Relaxed structures from a DFT study of gaseous TiMeCl3; name: trichloro(methyl)titanium

They can include metastable forms and fragments. An ion may have rearranged or come apart. Learned potentials proposed many of the starting structures.

The cation of TiMeCl3 (1 C, 3 Cl, 3 H and 1 Ti atoms, charge +1, doublet), relaxed in ωB97X-D3(BJ):
8
pbc="F F F"
Ti 0.615 -0.307 -0.766
C -0.797 0.398 0.992
H -1.219 -0.587 1.194
H -1.371 1.108 0.397
H 0.006 0.769 1.63
Cl 1.589 1.462 -1.384
Cl 1.891 -1.73 0.131
Cl -0.714 -1.113 -2.195

The anion of TiMeCl3 (1 C, 3 Cl, 3 H and 1 Ti atoms, charge -1, doublet), relaxed in ωB97X-D3(BJ):
8
pbc="F F F"
Ti 0.588 -0.23 -0.714
C -0.737 0.266 0.84
H -1.265 -0.611 1.232
H -1.476 1.017 0.536
H -0.122 0.691 1.646
Cl 1.703 1.694 -1.341
Cl 2.15 -1.725 0.096
Cl -0.841 -1.102 -2.294
